Relaxed surfaces of Zn8Li16Al16Se37S2 (P1)

Miller indices refer to the conventional cell with roughly a = 13.0 Å, b = 12.8 Å, c = 11.0 Å, alpha = 90.5°, beta = 90.2°, gamma = 90.7°. A slab's termination, or an adsorbate's site, needn't be the most stable one. Unless it was free, the lattice is the bulk crystal's, which may come from another functional.

A (010) slab (16 Al, 16 Li, 2 S, 37 Se and 8 Zn atoms), relaxed in r2SCAN with the first 28 atoms held:
79
Lattice="10.9623 0 0 0.0529 12.9415 0 0 0 26.789" pbc="T T F"
Zn 5.541 1.308 11.447
Al 0.111 1.406 11.401
Al 8.382 7.846 11.421
Li 2.828 7.888 11.522
Se 7.002 5.973 12.002
Se 4.124 12.377 11.989
Se 9.79 12.527 12.207
Se 1.536 5.833 12.258
Li 8.378 3.965 12.729
Zn 5.566 10.487 12.721
Al 2.885 3.945 12.834
Li 0.133 10.449 12.788
Se 1.519 2.041 13.249
Se 9.715 8.391 13.338
Se 4.19 8.62 13.441
Se 6.91 1.953 13.482
Li 5.577 6.617 14.034
Al 8.301 0.049 14.069
Li 2.903 0.124 14.141
Al 0.121 6.556 14.063
Se 6.988 11.161 14.566
Se 4.318 4.482 14.681
Se 9.665 4.747 14.745
Se 1.513 11.08 14.81
Li 0.082 2.694 15.239
Al 2.855 9.146 15.307
Li 8.271 9.141 15.312
Al 5.582 2.584 15.424
Se 1.467 8.613 6.991
Li 9.407 5.562 7.879
Se 9.567 11.084 7.943
Zn 9.964 0.547 7.989
Se 1.151 4.729 7.955
Al 2.218 6.728 8.042
Se 7.135 4.403 8.128
Se 4.029 10.903 8.193
Zn 8.719 2.517 8.602
Al 0.042 9.402 8.742
Zn 5.706 12.319 8.784
Li 2.488 2.967 9.084
Se 1.377 0.69 9.446
Se 4.259 6.911 9.361
Zn 5.153 9.117 9.395
Se 9.752 7.445 9.523
Se 7.085 0.802 9.714
Al 5.944 5.087 10.032
Al 2.719 11.738 10.142
Li 8.545 11.661 10.163
Li 0.134 5.27 10.263
Se 1.414 9.86 10.708
Se 9.749 3.235 10.783
Se 6.962 9.733 10.818
Se 4.296 3.417 10.852
Se 1.45 7.261 15.903
Se 9.706 0.653 15.959
S 4.232 0.901 16.064
Se 6.911 7.147 16.11
Li 5.464 11.742 16.529
Al 8.311 5.334 16.663
Al 0.296 11.754 16.747
Li 3.14 5.478 16.751
Se 1.732 3.334 16.962
Se 4.15 9.673 17.247
Se 6.965 3.308 17.259
Se 9.804 9.914 17.352
Zn 7.895 1.064 17.488
Al 2.906 1.473 17.939
Li 10.893 7.715 17.886
Al 5.441 7.759 18.017
Zn 0.151 4.358 18.171
Se 1.509 12.598 18.545
Al 7.869 10.312 18.615
Se 9.444 5.765 18.741
S 4.208 6.115 18.699
Se 6.863 12.395 18.785
Li 5.036 4.006 19.195
Li 4.163 12.284 19.525
Se 6.887 8.612 19.757
Se 4.096 1.821 19.857

A (100) slab (16 Al, 16 Li, 2 S, 37 Se and 8 Zn atoms), relaxed in r2SCAN with the first 36 atoms held:
79
Lattice="10.9623 0 0 -0.1076 12.8221 0 0 0 28.0839" pbc="T T F"
Se 1.432 3.34 11.268
Se 9.63 9.908 11.294
Se 6.98 3.474 11.412
Se 4.171 9.804 11.475
Al 0.141 1.465 11.972
Zn 5.59 1.556 11.957
Al 2.802 7.919 12.065
Li 8.218 7.924 12.07
Se 4.137 6.047 12.567
Se 6.847 12.365 12.577
Se 1.379 12.455 12.72
Se 9.662 5.941 12.795
Al 8.33 4.017 13.315
Li 2.775 4.118 13.274
Al 5.449 10.519 13.348
Li -0.061 10.48 13.396
Se 9.742 2.156 13.815
Se 1.413 8.494 13.943
Se 4.217 2.101 13.98
Se 6.851 8.736 14.105
Al 2.901 0.155 14.58
Li 8.338 0.255 14.638
Al 0.068 6.642 14.639
Li 5.524 6.613 14.578
S 4.139 11.207 15.058
Se 6.949 4.573 15.196
Se 1.483 4.828 15.339
Se 9.543 11.119 15.431
Li 0.174 2.701 15.848
Al 5.618 2.719 15.864
Li 2.9 9.224 15.887
Al 8.262 9.227 15.993
Se 1.611 0.743 16.463
Se 9.612 7.301 16.457
Se 6.868 0.861 16.567
Se 4.265 7.233 16.721
Se 9.808 8.559 7.554
Zn 8.742 10.935 7.609
Zn 10.73 12.062 8.005
Li 1.659 5.62 8.432
Se 10.005 4.776 8.489
Se 4.044 4.645 8.669
Al 8.836 6.732 8.653
Se 1.74 10.932 8.659
Se 6.747 11.369 8.797
Li 8.595 2.957 9.514
Al 0.189 9.345 9.454
Li 5.725 9.273 9.54
Al 3.298 2.877 9.908
Se 6.937 7.136 9.911
Se 4.404 0.9 9.969
Se 9.804 0.782 10.082
Se 1.418 7.421 10.185
Zn 5.428 5.336 10.615
Al 8.202 11.736 10.616
Li 2.79 11.846 10.707
Li 0.007 5.379 10.771
Zn 0.435 11.492 16.823
Li 5.511 11.53 17.03
Al 2.821 5.424 17.247
Li 8.168 5.463 17.283
Se 4.17 3.388 17.72
Se 9.762 3.562 17.749
Se 7.004 9.694 17.967
Se 1.368 9.69 18.07
Zn 8.101 2.012 18.281
Li 0.121 7.536 18.458
Al 5.632 7.829 18.64
Li 2.511 1.421 18.704
Se 3.91 12.243 18.978
Zn 5.89 4.093 19.277
Se 1.648 5.73 19.292
Al 3.292 10.027 19.321
Al 0.482 3.662 19.396
Se 7.028 6.097 19.465
Zn 5.718 0.568 19.914
S 4.362 8.525 20.378
Se 7.09 2.275 20.476
Se 1.098 1.933 20.625

A (11-1) slab (32 Al, 32 Li, 4 S, 74 Se and 16 Zn atoms), relaxed in r2SCAN with the first 61 atoms held:
158
Lattice="16.7997 0 0 6.9233 15.4455 0 0 0 27.8981" pbc="T T F"
Al 15.531 10.934 11.356
Al 16.884 1.952 11.544
Se 17.86 10.374 11.45
Zn 11.883 9.522 11.678
Se 2.443 1.408 11.848
Se 14.244 8.969 11.826
Al 13.178 0.568 11.973
Li 8.117 8.3 12.012
Se 15.519 0.081 12.166
Se 10.5 7.562 12.173
Al 4.477 6.976 12.352
Se 18.809 14.058 12.444
Li 16.341 14.69 12.48
Se 6.762 6.26 12.65
Al 17.583 5.683 12.659
Li 12.665 13.372 12.675
Se 3.12 5.05 12.832
Zn 13.811 4.37 13.01
Al 8.915 12.035 12.985
Se 15.023 12.598 12.994
Se 16.255 3.701 13.118
Se 11.227 11.321 13.301
Li 10.127 3.068 13.439
Al 5.22 10.775 13.401
Se 12.587 2.247 13.632
Se 7.544 10.186 13.578
Li 18.352 9.405 13.745
Se 3.993 8.757 13.858
Al 2.824 0.433 14.04
Se 8.851 1.048 14.124
Se 12.019 15.275 14.142
Li 14.707 8.141 14.163
Zn 6.563 1.676 14.306
Se 17.086 7.309 14.348
Se 8.46 13.882 14.434
Zn 10.936 6.754 14.469
Li 22.783 14.474 14.477
Se 13.294 6.139 14.585
Li 19.102 13.117 14.782
Al 7.247 5.5 14.922
Se 9.508 4.892 14.991
Se 21.454 12.412 14.995
Li 3.474 4.199 15.198
Al 15.376 11.864 15.244
Se 5.878 3.632 15.405
Se 17.64 11.151 15.439
Li 16.648 2.876 15.554
Al 11.66 10.521 15.569
Se 2.226 2.064 15.692
Se 13.978 9.971 15.796
Al 12.948 1.52 15.943
Li 7.956 9.224 15.938
Se 10.408 8.569 16.037
Se 15.223 0.86 16.155
Li 4.434 7.915 16.217
Al 9.235 0.216 16.295
S 6.75 7.158 16.425
Se 18.495 15.021 16.41
Zn 13.831 4.932 16.528
Li 12.409 14.361 16.467
Al 17.351 6.608 16.626
Se 5.082 10.714 6.959
Se 6.712 6.055 7.122
Se 2.358 0.476 7.219
Se 6.298 1.622 7.243
Se 10.255 2.548 7.155
Li 8.004 3.547 7.167
Se 8.923 12.055 7.188
Se 18.348 9.186 7.336
Zn 6.602 12.462 7.415
Al 19.674 10.971 7.604
Zn 4.09 1.98 7.809
Se 14.564 7.418 7.755
Li 15.922 9.407 7.753
Li 12.329 8.194 7.964
Al 0.397 0.818 8.306
Se 10.547 6.43 8.288
Al 8.361 7.169 8.325
Se 22.563 14.563 8.267
Li 20.113 15.147 8.276
Se 18.956 12.966 8.684
Se 3.486 4.12 8.755
Li 17.742 4.853 8.837
Li 16.568 13.764 8.844
Li 9.765 13.944 8.812
Zn 6.845 0.334 9.085
Se 15.107 11.672 9.063
Li 14.014 3.411 9.232
Al 5.516 5.512 9.168
Al 10.228 2.077 9.348
Li 5.344 9.657 9.315
Se 11.446 10.297 9.339
Al 9.094 11.02 9.259
S 16.576 2.668 9.388
Al 12.87 12.164 9.431
Se 7.774 9.046 9.608
Li 18.586 8.425 9.746
Se 12.582 1.475 9.865
Se 4.293 7.446 10.034
Se 12.089 14.212 10.03
Zn 14.739 7.204 10.075
Se 8.906 0.239 10.204
Se 17.113 6.508 10.528
Al 10.984 5.819 10.595
Zn 7.262 4.72 10.717
Li 6.264 13.513 10.68
Se 13.294 5.215 10.763
S 8.616 12.61 10.797
Zn 3.209 3.531 11.022
Se 9.572 3.872 11.025
Al 19.291 12.243 10.988
Se 21.556 11.483 11.116
Se 14.856 13.692 16.726
Se 2.885 5.988 16.825
Li 8.777 13.088 16.889
Se 11.122 12.274 17.114
Se 16.076 4.721 17.223
Se 12.342 3.289 17.383
Li 9.932 4.048 17.354
Zn 21.751 11.796 17.365
Se 7.329 11.145 17.455
Li 6.448 2.778 17.748
Se 20.376 9.781 17.709
Al 18.009 10.391 17.7
S 8.707 1.769 17.86
Al 2.577 1.413 17.996
Se 16.616 8.428 18.016
Se 4.927 0.751 18.103
Zn 11.116 7.609 18.348
Se 8.083 14.985 18.384
Al 15.566 0.163 18.481
Al 7.266 6.408 18.546
Zn 13.212 8.752 18.564
Zn 18.947 13.97 18.85
Al 3.516 5.135 19.021
Se 9.52 5.896 18.998
Se 21.348 13.544 18.966
Li 15.244 12.544 19.099
Al 7.989 9.836 19.199
Li 16.612 3.407 19.311
Se 5.85 4.633 19.257
Al 11.514 11.472 19.386
Se 17.655 11.979 19.368
Zn 4.229 8.387 19.519
Al 9.247 0.533 19.62
Li 12.914 2.091 19.576
Se 2.3 3.131 19.584
Se 13.681 10.746 19.838
Al 12.433 14.828 19.88
Li 17.721 7.83 20.097
Se 6.584 8.211 20.122
Se 10.096 9.675 20.098
Se 15.228 1.638 20.203
Se 11.345 0.301 20.44
Li 8.745 14.387 20.63
Se 19.8 6.762 20.705
Se 14.576 14.693 20.752
Se 10.992 13.341 20.904

A (1-11) slab (32 Al, 32 Li, 4 S, 74 Se and 16 Zn atoms), relaxed in r2SCAN with the first 61 atoms held:
158
Lattice="16.7997 0 0 -7.2427 15.374 0 0 0 27.9123" pbc="T T F"
Se 1.751 9.794 11.266
Al 6.951 15.142 11.344
Li 2.174 7.334 11.388
Se 11.094 5.221 11.454
Se -1.032 12.762 11.497
Li 11.358 2.662 11.675
Se 3.417 0.172 11.804
Li 8.617 5.425 12.011
Se 8.276 7.965 12.022
Zn -3.39 13.12 12.01
Se 0.681 3.09 12.211
Se 5.352 10.646 12.328
Li 1.034 0.622 12.411
Al 5.936 8.34 12.387
Se 2.76 13.459 12.467
Se -2.148 6.06 12.603
Li 15.043 3.564 12.725
Al 3.026 11.094 12.762
Se 7.161 1.065 12.945
Al 12.381 6.4 13.113
Se 12 8.799 13.101
Li 0.382 13.969 13.149
S 9.224 11.503 13.181
Se 4.329 3.887 13.303
Zn 4.8 1.428 13.389
Al 9.641 9.3 13.473
Se 6.467 14.499 13.586
Se 1.608 6.576 13.708
Al 1.992 4.255 13.84
Li 6.908 12.002 13.786
Se 10.777 1.985 14.072
Li 4.026 14.869 14.13
Se -3.918 12.435 14.308
Se 7.98 4.647 14.37
Zn -0.679 6.667 14.355
Al 8.447 2.301 14.544
Se 5.344 7.516 14.599
Zn -2.863 10.163 14.613
Se -6.781 15.341 14.774
Al 5.705 5.111 14.884
Li 10.43 12.795 14.865
Se 14.479 2.724 15.047
Se 2.259 10.502 14.996
Al 14.937 0.37 15.238
Se 11.783 5.562 15.277
Li 2.884 8.03 15.269
Zn -0.515 10.536 15.287
Se -0.347 13.231 15.488
Al 12.196 3.218 15.566
Se 4.144 0.685 15.695
Se 9.012 8.582 15.714
S 1.511 3.485 15.924
Al -2.666 13.663 15.896
Li 9.406 6.022 15.961
Se 6.013 11.323 16.068
Al 1.832 1.267 16.217
Zn 6.568 8.955 16.28
Se 3.314 14.04 16.418
Se -1.365 6.468 16.59
Al 3.69 11.686 16.587
Li -0.803 4.002 16.655
Se 3.712 6.556 6.985
Se 13.163 1.673 7.1
Se 0.832 9.182 7.103
Li 3.822 4.134 7.25
Se -1.69 12.103 7.421
Se 10.231 4.517 7.699
Se 7.366 7.153 7.782
Al 1.729 7.22 7.948
Se -4.767 15.008 7.908
Zn 6.876 15.111 7.938
Li 10.838 2.07 8.061
Se 4.804 10.049 8.1
Al -1.057 10.06 8.204
Li -3.965 12.652 8.345
Zn 8.415 13.305 8.326
Se -0.193 2.506 8.362
Se 13.858 5.217 8.548
Al 5.18 7.847 8.534
Se 1.924 13.099 8.531
Zn 0.252 0.111 8.62
Al 8.24 5.194 8.636
Al 14.229 2.912 8.811
Li 2.514 10.656 8.784
Se 6.158 0.435 8.879
S 11.31 8.024 8.856
Al 11.632 5.909 9.134
Li 9.085 8.581 9.083
Zn -0.415 13.411 9.13
Se 8.501 11.166 9.291
Se 3.486 3.128 9.431
Al 3.876 0.714 9.492
Se 0.799 6.014 9.722
Se 5.578 13.886 9.814
Al 1.226 3.637 9.921
Li 5.972 11.262 9.855
Li -1.631 6.558 10.149
Se -1.917 9.034 10.095
Se 9.977 1.172 10.214
Al 3.1 14.214 10.181
Zn 7.618 1.587 10.44
Se 7.26 4.037 10.377
Li 12.361 9.306 10.457
Se -4.786 11.814 10.557
Se 4.665 7.078 10.823
Li 4.934 4.615 10.871
Al 9.76 12.124 11.038
Se 9.253 14.549 10.955
Se 13.815 2.103 11.077
Zn -0.483 10.512 11.311
Se 7.976 1.496 16.786
Li 13.057 7.054 16.865
Se -4.097 9.505 16.888
Al 1.038 14.499 16.97
Se 5.139 4.473 17.1
Se 9.775 12.129 17.182
Al 10.361 9.882 17.297
Se 7.071 14.935 17.369
Li 5.591 1.972 17.523
Li 2.733 4.908 17.53
Se 2.226 7.333 17.593
Se 11.62 2.632 17.85
Se -0.505 10.136 17.846
Zn 7.429 12.51 17.786
Zn 6.565 6.001 18.145
Al -0.049 7.82 18.056
Li 4.751 15.358 18.121
Se -3.094 13.063 18.167
Se 8.829 5.284 18.37
Se 1.283 0.675 18.511
Zn 3.791 8.784 18.526
Se 6.094 8.249 18.615
Al -2.803 10.681 18.615
Li -5.488 13.455 18.55
Li 9.089 2.769 18.725
Al 13.019 4.13 18.854
Se 3.249 11.069 18.902
Li 15.61 0.797 18.972
Al 10.247 6.881 19.157
Se 15.193 3.35 19.281
Se 0.577 13.998 19.293
Li 0.815 11.526 19.42
Se 12.513 6.288 19.52
Al 2.811 2.096 19.59
Se 9.983 9.104 19.583
Li -1.839 14.664 19.666
Al -0.027 5.004 19.808
Li 7.581 9.778 19.891
Zn 4.919 12.569 19.924
Se 4.959 1.701 20.017
Se 2.156 4.312 20.112
Se 7.182 12.132 20.15
S -0.463 7.09 20.197
Al 9.388 0.088 20.379
Se 4.342 14.756 20.58
Li -2.644 8.048 20.681
Se -3.03 10.387 20.84
Se 8.789 2.114 21.041
